Relaxed surfaces of NiCoLi2O4 (P-1)

Miller indices refer to the conventional cell with roughly a = 4.9 Å, b = 2.8 Å, c = 5.0 Å, alpha = 71.8°, beta = 79.7°, gamma = 88.2°. A slab's termination, or an adsorbate's site, needn't be the most stable one. Unless it was free, the lattice is the bulk crystal's, which may come from another functional.

A (112) slab (8 Co, 16 Li, 8 Ni and 32 O atoms, net moment 16 μB), relaxed in r2SCAN+U:
64
Lattice="6.3007 0 0 1.4685 10.0666 0 0 0 20.5074" pbc="T T F"
O 2.661 1.364 7.065
Li 0.652 1.924 7.146
O 1.363 3.915 7.078
O 3.742 4.979 7.096
O 6.549 6.401 7.063
Li 4.528 6.942 7.137
O 5.25 8.951 7.084
O 7.63 10.02 7.085
Ni 4.404 0.64 7.185
Co 3.146 3.143 7.195
Li 5.801 4.472 7.162
Ni 1.986 5.67 7.181
Co 7.021 8.189 7.207
Li 3.38 9.487 7.166
O 5.052 2.419 7.314
O 2.634 7.45 7.316
Ni 6.291 0.002 9.227
O 4.543 0.683 9.228
Co 5.09 2.52 9.234
O 3.303 3.202 9.194
Li 1.304 3.806 9.196
O 5.621 4.359 9.212
Ni 3.874 5.036 9.221
O 2.123 5.714 9.235
Li 6.415 6.28 9.243
Co 2.672 7.552 9.233
O 7.185 8.238 9.191
Li 5.187 8.842 9.207
O 3.2 9.395 9.207
Li 2.526 1.246 9.254
O 0.573 1.823 9.35
O 4.454 6.848 9.351
O 5.16 2.589 11.166
O 2.745 7.629 11.167
O 0.11 0.052 11.304
Li 4.427 0.6 11.323
O 2.429 1.208 11.324
Co 0.642 1.892 11.283
Li 3.208 3.162 11.265
O 1.189 3.728 11.293
Ni 5.742 4.409 11.29
O 4.002 5.082 11.313
Li 2.015 5.634 11.311
O 6.315 6.24 11.326
Co 4.528 6.925 11.286
Li 7.084 8.196 11.271
O 5.076 8.763 11.283
Ni 3.325 9.441 11.298
O 0.679 1.99 13.204
O 4.568 7.029 13.203
Co 2.585 1.266 13.322
Ni 1.327 3.77 13.334
Co 6.479 6.287 13.312
Ni 5.215 8.807 13.337
O 4.369 0.496 13.439
Li 5.081 2.484 13.378
O 5.869 4.457 13.436
Li 3.822 4.991 13.35
O 1.95 5.526 13.434
Li 2.667 7.534 13.376
O 6.955 8.077 13.45
O 3.459 9.498 13.425
Li 7.701 10.005 13.358
O 3.07 3.045 13.455

A (112) slab (8 Co, 16 Li, 8 Ni and 32 O atoms), relaxed in r2SCAN+U:
64
Lattice="6.3007 0 0 1.4685 10.0666 0 0 0 20.5074" pbc="T T F"
O 1.462 3.839 7.137
O 6.562 6.344 7.143
O 5.344 8.873 7.141
Ni 4.409 0.602 7.215
O 2.681 1.313 7.151
Li 0.723 1.907 7.196
Li 5.826 4.435 7.19
O 3.755 4.953 7.18
Ni 1.993 5.634 7.208
Li 4.603 6.923 7.174
Li 3.41 9.464 7.194
O 7.64 9.981 7.208
O 5 2.418 7.31
Co 3.196 3.123 7.27
O 2.58 7.45 7.309
Co 7.075 8.151 7.275
O 3.296 3.163 9.102
O 7.173 8.172 9.107
Li 2.518 1.242 9.178
Co 5.09 2.506 9.238
Li 1.319 3.772 9.213
O 5.615 4.353 9.241
Ni 3.878 5.032 9.226
O 2.139 5.703 9.247
Li 6.406 6.271 9.175
Co 2.669 7.534 9.237
Li 5.202 8.798 9.21
O 3.196 9.381 9.236
Ni 7.762 10.065 9.229
O 4.558 0.676 9.25
O 0.59 1.868 9.364
O 4.466 6.88 9.365
O 5.145 2.548 11.154
O 2.727 7.58 11.154
O 0.118 0.06 11.275
Li 4.413 0.642 11.304
Co 0.645 1.908 11.279
Li 3.215 3.171 11.348
O 1.175 3.738 11.271
Ni 5.738 4.413 11.293
O 4.004 5.091 11.295
Li 1.999 5.674 11.309
Co 4.527 6.937 11.283
Li 7.096 8.197 11.336
O 5.057 8.77 11.265
Ni 3.321 9.445 11.288
O 2.44 1.264 11.411
O 6.325 6.299 11.414
Co 2.538 1.291 13.244
O 0.732 1.993 13.209
Co 6.424 6.325 13.247
O 4.619 7.029 13.209
Li 5.012 2.506 13.33
Ni 1.323 3.809 13.308
O 5.863 4.496 13.32
Li 3.79 5.009 13.328
Li 2.594 7.546 13.331
Ni 5.208 8.843 13.304
O 3.444 9.528 13.316
Li 7.676 10.044 13.323
O 4.271 0.572 13.377
O 3.052 3.098 13.376
O 1.855 5.605 13.382
O 6.938 8.135 13.373

A (112) slab with CO added as an adsorbate (1 C, 8 Co, 16 Li, 8 Ni and 33 O atoms, net moment 8 μB), relaxed in r2SCAN+U with the first 16 atoms held:
66
Lattice="6.3007 0 0 1.4685 10.0666 0 0 0 20.5074" pbc="T T F"
O 1.444 3.846 5.811
O 3.733 4.961 5.844
O 5.328 8.879 5.816
Ni 4.392 0.615 5.945
O 2.656 1.339 5.865
Co 3.187 3.141 5.889
Li 5.816 4.46 5.94
Ni 1.977 5.649 5.939
O 6.541 6.371 5.863
Co 7.071 8.178 5.887
Li 3.398 9.489 5.944
O 7.618 9.994 5.851
Li 0.696 1.908 5.952
Li 4.581 6.941 5.952
O 2.553 7.476 6.047
O 4.967 2.445 6.05
O 5.617 4.343 7.943
O 3.2 9.376 7.942
O 4.528 0.675 7.968
Li 2.534 1.266 7.984
Co 5.064 2.516 7.989
O 3.298 3.22 7.995
Li 1.348 3.786 7.978
Ni 3.867 5.024 7.979
O 2.112 5.708 7.97
Li 6.421 6.299 7.985
Co 2.647 7.548 7.988
O 7.182 8.254 7.991
Li 5.231 8.816 7.979
Ni 7.751 10.058 7.981
O 0.555 1.82 8.078
O 4.439 6.851 8.08
O 5.175 2.585 9.924
O 2.759 7.62 9.925
Li 4.383 0.622 10.024
O 2.434 1.188 10.01
Co 0.667 1.891 10.013
Li 3.201 3.15 10.024
O 1.203 3.731 10.031
Ni 5.748 4.416 10.022
Li 1.974 5.657 10.029
O 6.318 6.22 10.013
Co 4.552 6.925 10.016
Li 7.078 8.173 10.017
O 5.087 8.767 10.032
Ni 3.333 9.45 10.026
O 0.113 0.064 10.062
O 4.001 5.097 10.071
O 0.764 1.962 11.95
Li 5.034 2.499 12.035
O 4.647 7.002 11.952
Li 2.616 7.535 12.043
Co 2.543 1.263 12.116
O 3.074 3.065 12.146
Ni 1.339 3.791 12.052
O 5.888 4.476 12.147
Li 3.817 4.998 12.13
Co 6.427 6.295 12.116
O 6.958 8.102 12.14
Ni 5.223 8.826 12.062
Li 7.684 10.01 12.063
O 4.287 0.561 12.197
O 1.866 5.594 12.193
O 3.466 9.512 12.157
C 3.673 4.801 14.537
O 3.263 4.416 15.513

A (112) slab with CO added as an adsorbate (1 C, 8 Co, 16 Li, 8 Ni and 33 O atoms, net moment 10 μB), relaxed in r2SCAN+U with the first 16 atoms held:
66
Lattice="6.3007 0 0 1.4685 10.0666 0 0 0 20.5074" pbc="T T F"
O 1.444 3.846 5.811
O 3.733 4.961 5.844
O 5.328 8.879 5.816
Ni 4.392 0.615 5.945
O 2.656 1.339 5.865
Co 3.187 3.141 5.889
Li 5.816 4.46 5.94
Ni 1.977 5.649 5.939
O 6.541 6.371 5.863
Co 7.071 8.178 5.887
Li 3.398 9.489 5.944
O 7.618 9.994 5.851
Li 0.696 1.908 5.952
Li 4.581 6.941 5.952
O 2.553 7.476 6.047
O 4.967 2.445 6.05
O 5.613 4.341 7.935
O 4.523 0.675 7.975
Li 2.534 1.271 7.974
Co 5.064 2.514 7.988
O 3.295 3.209 7.994
Li 1.344 3.787 7.98
Ni 3.865 5.023 7.97
O 2.114 5.711 7.965
Li 6.42 6.303 7.984
Co 2.649 7.552 7.987
O 7.184 8.259 7.994
Li 5.231 8.812 7.982
O 3.204 9.386 7.959
Ni 7.752 10.06 7.989
O 0.564 1.815 8.089
O 4.44 6.855 8.07
O 5.168 2.583 9.913
O 2.753 7.611 9.907
Li 4.425 0.591 10.036
Co 0.646 1.904 10.038
Li 3.195 3.198 10.017
O 1.191 3.738 10.024
Ni 5.742 4.419 10.019
O 3.994 5.095 10.045
Li 1.959 5.666 10.038
O 6.315 6.223 10
Co 4.547 6.917 10.008
Li 7.08 8.157 10.035
O 5.075 8.758 10.031
O 0.117 0.063 10.075
O 2.441 1.204 10.119
Ni 3.325 9.43 10.053
O 4.637 6.97 11.945
O 0.672 2.036 11.963
Co 2.565 1.274 12.065
Li 5.036 2.527 12.061
Ni 1.316 3.817 12.062
O 5.859 4.493 12.142
Li 3.795 5.003 12.067
Co 6.422 6.295 12.114
Li 2.612 7.54 12.09
O 6.957 8.092 12.144
Ni 5.217 8.784 12.074
Li 7.698 9.996 12.073
O 4.326 0.491 12.192
O 3.061 3.144 12.154
O 1.867 5.61 12.19
O 3.451 9.403 12.15
C 2.566 1.22 14.37
O 2.902 1.15 15.443

A (112) slab with CO added as an adsorbate (1 C, 8 Co, 16 Li, 8 Ni and 33 O atoms, net moment 8 μB), relaxed in r2SCAN+U with the first 16 atoms held:
66
Lattice="6.3007 0 0 1.4685 10.0666 0 0 0 20.5074" pbc="T T F"
O 1.444 3.846 5.811
O 3.733 4.961 5.844
O 5.328 8.879 5.816
Ni 4.392 0.615 5.945
O 2.656 1.339 5.865
Co 3.187 3.141 5.889
Li 5.816 4.46 5.94
Ni 1.977 5.649 5.939
O 6.541 6.371 5.863
Co 7.071 8.178 5.887
Li 3.398 9.489 5.944
O 7.618 9.994 5.851
Li 0.696 1.908 5.952
Li 4.581 6.941 5.952
O 2.553 7.476 6.047
O 4.967 2.445 6.05
Li 2.533 1.278 7.949
O 5.611 4.341 7.933
O 4.521 0.676 7.978
Co 5.065 2.512 7.987
O 3.293 3.201 7.995
Li 1.344 3.785 7.984
Ni 3.862 5.019 7.971
O 2.112 5.71 7.962
Li 6.416 6.3 7.984
Co 2.647 7.549 7.991
O 7.184 8.262 7.996
Li 5.235 8.817 7.988
O 3.209 9.388 7.983
Ni 7.752 10.06 7.994
O 0.572 1.81 8.088
O 4.437 6.852 8.069
O 5.167 2.583 9.903
O 2.744 7.589 9.908
Co 0.647 1.906 10.046
Li 3.19 3.171 10.034
O 1.183 3.742 10.025
Ni 5.735 4.418 10.016
O 3.989 5.092 10.046
Li 1.958 5.668 10.032
O 6.31 6.222 10
Co 4.541 6.917 10.006
Li 7.091 8.145 10.026
O 5.067 8.759 10.022
O 0.133 0.063 10.076
Li 4.417 0.609 10.085
Ni 3.331 9.442 10.051
O 2.438 1.239 10.226
O 0.632 2.041 11.948
O 4.633 6.986 11.944
Li 5.023 2.499 12.035
Ni 5.245 8.802 12.05
O 3.049 3.109 12.118
Ni 1.303 3.806 12.051
O 5.849 4.492 12.142
Li 3.797 5.011 12.061
Co 6.42 6.291 12.111
Li 2.613 7.51 12.063
O 6.971 8.083 12.131
O 3.468 9.471 12.12
Li 7.704 9.987 12.062
O 4.403 0.47 12.163
Co 2.525 1.269 12.159
O 1.865 5.595 12.191
C 2.677 1.299 14.026
O 2.852 1.311 15.142

A (112) slab with CO added as an adsorbate (1 C, 8 Co, 16 Li, 8 Ni and 33 O atoms, net moment 6 μB), relaxed in r2SCAN+U with the first 16 atoms held:
66
Lattice="6.3007 0 0 1.4685 10.0666 0 0 0 20.5074" pbc="T T F"
O 1.444 3.846 5.811
O 3.733 4.961 5.844
O 5.328 8.879 5.816
Ni 4.392 0.615 5.945
O 2.656 1.339 5.865
Co 3.187 3.141 5.889
Li 5.816 4.46 5.94
Ni 1.977 5.649 5.939
O 6.541 6.371 5.863
Co 7.071 8.178 5.887
Li 3.398 9.489 5.944
O 7.618 9.994 5.851
Li 0.696 1.908 5.952
Li 4.581 6.941 5.952
O 2.553 7.476 6.047
O 4.967 2.445 6.05
O 5.614 4.341 7.934
O 4.522 0.677 7.976
Li 2.534 1.272 7.963
Co 5.067 2.513 7.988
O 3.297 3.204 7.997
Li 1.347 3.784 7.982
Ni 3.864 5.02 7.972
O 2.113 5.709 7.963
Li 6.418 6.299 7.982
Co 2.648 7.55 7.988
O 7.184 8.261 7.993
Li 5.232 8.815 7.981
O 3.206 9.388 7.966
Ni 7.752 10.06 7.991
O 0.57 1.812 8.088
O 4.438 6.852 8.069
O 5.177 2.583 9.913
O 2.748 7.599 9.907
Co 0.661 1.899 10.039
Li 3.194 3.161 10.035
O 1.189 3.737 10.022
Ni 5.742 4.418 10.016
O 3.995 5.095 10.047
Li 1.962 5.666 10.026
O 6.313 6.223 10.001
Co 4.544 6.918 10.004
Li 7.082 8.157 10.021
O 5.069 8.759 10.017
Ni 3.327 9.441 10.047
O 0.123 0.064 10.073
Li 4.39 0.62 10.052
O 2.445 1.212 10.202
O 4.636 6.988 11.944
O 0.725 1.999 11.953
Li 5 2.498 12.018
Ni 1.326 3.807 12.045
Ni 5.214 8.815 12.042
O 4.289 0.531 12.129
Co 2.511 1.264 12.13
O 3.057 3.109 12.085
O 5.866 4.49 12.144
Li 3.79 4.985 12.054
Co 6.418 6.297 12.108
Li 2.608 7.53 12.051
O 6.953 8.1 12.127
O 3.451 9.468 12.111
Li 7.673 10.003 12.051
O 1.863 5.607 12.181
C 2.574 1.295 13.943
O 2.659 1.305 15.071

A (112) slab with H2O added as an adsorbate (8 Co, 2 H, 16 Li, 8 Ni and 33 O atoms, net moment 8 μB), relaxed in r2SCAN+U with the first 16 atoms held:
67
Lattice="6.3007 0 0 1.4685 10.0666 0 0 0 20.5074" pbc="T T F"
O 1.444 3.846 5.811
O 3.733 4.961 5.844
O 5.328 8.879 5.816
Ni 4.392 0.615 5.945
O 2.656 1.339 5.865
Co 3.187 3.141 5.889
Li 5.816 4.46 5.94
Ni 1.977 5.649 5.939
O 6.541 6.371 5.863
Co 7.071 8.178 5.887
Li 3.398 9.489 5.944
O 7.618 9.994 5.851
Li 0.696 1.908 5.952
Li 4.581 6.941 5.952
O 2.553 7.476 6.047
O 4.967 2.445 6.05
O 5.616 4.341 7.947
O 3.199 9.379 7.942
O 4.525 0.673 7.969
Li 2.53 1.26 7.983
Co 5.06 2.514 7.99
O 3.294 3.217 7.995
Li 1.345 3.788 7.98
Ni 3.865 5.023 7.976
O 2.112 5.706 7.969
Li 6.423 6.303 7.989
Co 2.65 7.549 7.986
O 7.182 8.252 7.992
Li 5.235 8.811 7.983
Ni 7.749 10.055 7.982
O 0.552 1.821 8.083
O 4.444 6.849 8.081
O 5.167 2.584 9.928
O 2.763 7.618 9.901
Li 4.372 0.612 10.016
O 2.423 1.18 10.018
Co 0.658 1.884 10.017
Li 3.18 3.136 10.013
Ni 5.742 4.412 10.026
Li 1.973 5.688 10.033
O 6.32 6.209 10.029
Co 4.548 6.924 10.02
Li 7.107 8.158 10.046
O 5.084 8.762 10.04
Ni 3.325 9.438 10.028
O 0.103 0.057 10.061
O 1.195 3.729 10.052
O 3.989 5.094 10.062
O 0.744 1.939 11.955
Li 5.01 2.495 12.049
Li 3.792 4.976 12.013
O 4.651 6.995 11.954
Li 7.659 10.043 12.044
Co 2.533 1.256 12.122
O 3.052 3.057 12.147
Ni 1.309 3.763 12.079
Co 6.417 6.289 12.131
Ni 5.223 8.822 12.066
O 4.28 0.56 12.198
O 5.855 4.471 12.166
O 6.953 8.094 12.152
O 3.463 9.512 12.169
O 1.846 5.54 12.289
Li 2.649 7.727 12.483
H 2.287 6.173 13.861
O 2.568 6.974 14.363
H 3.354 6.726 14.853

A (112) slab with H2O added as an adsorbate (8 Co, 2 H, 16 Li, 8 Ni and 33 O atoms, net moment 8 μB), relaxed in r2SCAN+U with the first 16 atoms held:
67
Lattice="6.3007 0 0 1.4685 10.0666 0 0 0 20.5074" pbc="T T F"
O 1.444 3.846 5.811
O 3.733 4.961 5.844
O 5.328 8.879 5.816
Ni 4.392 0.615 5.945
O 2.656 1.339 5.865
Co 3.187 3.141 5.889
Li 5.816 4.46 5.94
Ni 1.977 5.649 5.939
O 6.541 6.371 5.863
Co 7.071 8.178 5.887
Li 3.398 9.489 5.944
O 7.618 9.994 5.851
Li 0.696 1.908 5.952
Li 4.581 6.941 5.952
O 2.553 7.476 6.047
O 4.967 2.445 6.05
O 5.617 4.339 7.933
O 2.102 5.697 7.946
O 4.52 0.679 7.976
Li 2.539 1.289 7.996
Co 5.07 2.514 7.992
O 3.297 3.204 7.984
Li 1.336 3.792 7.981
Ni 3.86 5.012 7.966
Li 6.407 6.29 7.981
Co 2.633 7.528 8
O 7.178 8.266 8
Li 5.244 8.808 7.997
Ni 7.743 10.065 8.016
O 0.57 1.814 8.095
O 4.423 6.834 8.061
O 3.205 9.382 8.076
O 5.179 2.598 9.925
O 2.704 7.487 9.896
Li 3.192 3.172 9.952
Ni 5.746 4.421 10.02
O 3.985 5.062 10.046
Li 1.944 5.669 10.017
O 6.295 6.218 9.994
Co 4.516 6.895 9.993
Li 7.077 8.136 10.021
O 5.054 8.719 9.99
Ni 3.312 9.427 10.033
O 0.114 0.106 10.092
Li 4.379 0.628 10.079
Co 0.674 1.928 10.055
O 1.218 3.767 10.052
O 2.479 1.334 10.206
O 4.608 6.964 11.931
O 3.379 9.331 11.938
O 0.733 2.066 11.967
Li 5.085 2.507 12.032
Li 2.561 7.529 12.005
Ni 5.175 8.784 12.015
O 4.261 0.489 12.13
Co 2.494 1.221 12.126
Ni 1.304 3.875 12.09
O 5.855 4.499 12.136
Li 3.806 5.139 12.055
Co 6.389 6.319 12.109
O 6.911 8.112 12.125
Li 7.656 9.973 12.09
O 1.824 5.654 12.213
O 3.133 3.355 12.37
H 3.067 3.007 13.289
O 2.478 1.405 13.956
H 3.255 0.923 14.268

A (112) slab with H2O added as an adsorbate (8 Co, 2 H, 16 Li, 8 Ni and 33 O atoms, net moment 10 μB), relaxed in r2SCAN+U with the first 16 atoms held:
67
Lattice="6.3007 0 0 1.4685 10.0666 0 0 0 20.5074" pbc="T T F"
O 1.444 3.846 5.811
O 3.733 4.961 5.844
O 5.328 8.879 5.816
Ni 4.392 0.615 5.945
O 2.656 1.339 5.865
Co 3.187 3.141 5.889
Li 5.816 4.46 5.94
Ni 1.977 5.649 5.939
O 6.541 6.371 5.863
Co 7.071 8.178 5.887
Li 3.398 9.489 5.944
O 7.618 9.994 5.851
Li 0.696 1.908 5.952
Li 4.581 6.941 5.952
O 2.553 7.476 6.047
O 4.967 2.445 6.05
O 5.614 4.341 7.936
O 4.525 0.675 7.973
Li 2.534 1.268 7.985
Co 5.063 2.513 7.987
O 3.294 3.211 7.994
Li 1.343 3.784 7.976
Ni 3.864 5.023 7.971
O 2.113 5.711 7.966
Li 6.419 6.302 7.981
Co 2.649 7.552 7.987
O 7.183 8.257 7.993
Li 5.232 8.814 7.98
O 3.204 9.385 7.954
Ni 7.753 10.059 7.988
O 0.562 1.817 8.083
O 4.439 6.854 8.071
O 5.167 2.584 9.916
O 2.757 7.618 9.913
Li 4.406 0.596 10.04
Co 0.654 1.898 10.03
Li 3.186 3.165 10.011
O 1.196 3.736 10.031
Ni 5.741 4.417 10.016
O 3.992 5.094 10.048
Li 1.959 5.662 10.026
O 6.314 6.218 10.001
Co 4.548 6.919 10.008
Li 7.082 8.165 10.026
O 5.084 8.759 10.031
Ni 3.33 9.441 10.046
O 0.118 0.063 10.073
O 2.439 1.201 10.103
O 0.685 2.016 11.949
O 4.639 6.976 11.943
Li 5.056 2.498 12.004
Li 3.793 5.002 12.049
Co 2.55 1.258 12.147
Ni 1.306 3.807 12.06
O 5.854 4.484 12.141
Co 6.422 6.288 12.114
Li 2.617 7.541 12.077
O 6.965 8.083 12.144
Ni 5.235 8.787 12.065
Li 7.695 9.996 12.079
O 4.352 0.487 12.23
O 3.053 3.116 12.189
O 1.862 5.596 12.2
O 3.47 9.441 12.155
H 2.969 2.389 14.246
H 3.524 0.975 14.442
O 2.693 1.468 14.384

A (112) slab with H2O added as an adsorbate (8 Co, 2 H, 16 Li, 8 Ni and 33 O atoms, net moment 8 μB), relaxed in r2SCAN+U with the first 16 atoms held:
67
Lattice="6.3007 0 0 1.4685 10.0666 0 0 0 20.5074" pbc="T T F"
O 1.444 3.846 5.811
O 3.733 4.961 5.844
O 5.328 8.879 5.816
Ni 4.392 0.615 5.945
O 2.656 1.339 5.865
Co 3.187 3.141 5.889
Li 5.816 4.46 5.94
Ni 1.977 5.649 5.939
O 6.541 6.371 5.863
Co 7.071 8.178 5.887
Li 3.398 9.489 5.944
O 7.618 9.994 5.851
Li 0.696 1.908 5.952
Li 4.581 6.941 5.952
O 2.553 7.476 6.047
O 4.967 2.445 6.05
O 5.617 4.342 7.94
O 3.2 9.378 7.943
O 4.527 0.675 7.969
Li 2.532 1.263 7.989
Co 5.063 2.514 7.988
O 3.297 3.217 7.993
Li 1.347 3.784 7.975
Ni 3.866 5.023 7.975
O 2.112 5.709 7.969
Li 6.419 6.3 7.982
Co 2.648 7.55 7.987
O 7.182 8.254 7.992
Li 5.232 8.817 7.98
Ni 7.751 10.058 7.983
O 0.556 1.82 8.08
O 4.44 6.853 8.077
O 5.171 2.585 9.924
O 2.761 7.623 9.922
Li 4.379 0.615 10.028
O 2.435 1.186 10.032
Co 0.666 1.891 10.019
Li 3.189 3.139 10.015
O 1.203 3.733 10.032
Ni 5.747 4.415 10.018
Li 1.965 5.657 10.019
O 6.318 6.217 10.009
Co 4.552 6.922 10.013
Li 7.08 8.175 10.019
O 5.09 8.763 10.034
Ni 3.332 9.449 10.032
O 0.111 0.064 10.064
O 3.997 5.095 10.057
O 0.746 1.98 11.946
Li 5.033 2.492 12.002
Li 3.797 4.988 12.044
O 4.645 6.985 11.951
Ni 1.329 3.798 12.057
O 5.873 4.482 12.149
Co 6.428 6.293 12.116
Li 2.619 7.539 12.053
O 6.963 8.095 12.146
Ni 5.226 8.81 12.063
O 3.47 9.487 12.149
Li 7.695 10.012 12.069
O 4.291 0.539 12.216
Co 2.534 1.252 12.163
O 3.069 3.081 12.174
O 1.869 5.596 12.198
H 2.961 2.453 14.225
O 2.614 1.583 14.48
H 3.401 1.056 14.659

A (112) slab with H2O added as an adsorbate (8 Co, 2 H, 16 Li, 8 Ni and 33 O atoms, net moment 6 μB), relaxed in r2SCAN+U with the first 16 atoms held:
67
Lattice="6.3007 0 0 1.4685 10.0666 0 0 0 20.5074" pbc="T T F"
O 1.444 3.846 5.811
O 3.733 4.961 5.844
O 5.328 8.879 5.816
Ni 4.392 0.615 5.945
O 2.656 1.339 5.865
Co 3.187 3.141 5.889
Li 5.816 4.46 5.94
Ni 1.977 5.649 5.939
O 6.541 6.371 5.863
Co 7.071 8.178 5.887
Li 3.398 9.489 5.944
O 7.618 9.994 5.851
Li 0.696 1.908 5.952
Li 4.581 6.941 5.952
O 2.553 7.476 6.047
O 4.967 2.445 6.05
O 5.615 4.341 7.935
O 4.522 0.678 7.977
Li 2.536 1.272 7.963
Co 5.067 2.514 7.988
O 3.297 3.205 7.997
Li 1.347 3.785 7.981
Ni 3.865 5.02 7.972
O 2.113 5.709 7.962
Li 6.419 6.302 7.982
Co 2.648 7.549 7.988
O 7.184 8.26 7.994
Li 5.232 8.814 7.981
O 3.206 9.387 7.968
Ni 7.752 10.06 7.991
O 0.57 1.813 8.086
O 4.438 6.851 8.068
O 5.176 2.585 9.914
O 2.746 7.592 9.905
Co 0.661 1.902 10.037
Li 3.193 3.17 10.038
O 1.196 3.74 10.025
Ni 5.745 4.42 10.016
O 3.997 5.094 10.047
Li 1.961 5.669 10.025
O 6.314 6.224 10.002
Co 4.543 6.919 10.005
Li 7.085 8.16 10.025
O 5.069 8.761 10.018
Ni 3.327 9.441 10.046
O 0.124 0.066 10.074
Li 4.399 0.611 10.056
O 2.448 1.222 10.192
O 0.728 2.001 11.949
O 4.634 6.989 11.943
Li 5.023 2.495 11.989
Li 3.788 4.992 12.043
Li 2.608 7.548 12.049
Ni 5.212 8.817 12.047
Co 2.516 1.263 12.081
O 3.059 3.109 12.147
Ni 1.321 3.808 12.052
O 5.862 4.491 12.142
Co 6.416 6.3 12.109
O 6.952 8.101 12.133
O 3.457 9.478 12.098
Li 7.69 10.021 12.071
O 4.286 0.536 12.169
O 1.859 5.606 12.189
H 2.899 2.345 13.968
O 2.618 1.411 14.064
H 3.453 0.922 14.153

A (112) slab (8 Co, 16 Li, 8 Ni and 32 O atoms, net moment 8 μB), relaxed in r2SCAN+U with the first 16 atoms held:
64
Lattice="6.3007 0 0 1.4685 10.0666 0 0 0 20.5074" pbc="T T F"
O 1.444 3.846 5.811
O 3.733 4.961 5.844
O 5.328 8.879 5.816
Ni 4.392 0.615 5.945
O 2.656 1.339 5.865
Co 3.187 3.141 5.889
Li 5.816 4.46 5.94
Ni 1.977 5.649 5.939
O 6.541 6.371 5.863
Co 7.071 8.178 5.887
Li 3.398 9.489 5.944
O 7.618 9.994 5.851
Li 0.696 1.908 5.952
Li 4.581 6.941 5.952
O 2.553 7.476 6.047
O 4.967 2.445 6.05
O 5.617 4.343 7.941
O 3.199 9.377 7.942
O 4.529 0.675 7.968
Li 2.533 1.267 7.983
Co 5.064 2.516 7.988
O 3.298 3.218 7.993
Li 1.347 3.785 7.977
Ni 3.867 5.024 7.975
O 2.113 5.709 7.968
Li 6.421 6.302 7.984
Co 2.648 7.55 7.988
O 7.182 8.254 7.992
Li 5.231 8.817 7.981
Ni 7.752 10.058 7.982
O 0.556 1.822 8.079
O 4.44 6.854 8.078
O 5.175 2.586 9.923
O 2.759 7.62 9.924
Li 4.386 0.624 10.027
O 2.432 1.189 10.01
Co 0.666 1.892 10.015
Li 3.197 3.142 10.018
O 1.202 3.733 10.034
Ni 5.748 4.416 10.02
Li 1.968 5.659 10.022
O 6.318 6.22 10.011
Co 4.552 6.925 10.014
Li 7.081 8.172 10.019
O 5.086 8.766 10.033
Ni 3.332 9.45 10.027
O 0.114 0.064 10.063
O 3.999 5.098 10.061
O 0.764 1.965 11.952
Li 5.031 2.502 12.05
O 4.647 6.999 11.953
Co 2.544 1.265 12.115
O 3.075 3.069 12.135
Ni 1.34 3.793 12.057
Li 3.798 4.98 12.062
Co 6.429 6.295 12.116
Li 2.615 7.531 12.05
O 6.959 8.102 12.138
Ni 5.225 8.826 12.062
Li 7.684 10.011 12.067
O 4.289 0.562 12.193
O 5.882 4.481 12.151
O 1.872 5.595 12.191
O 3.467 9.514 12.156
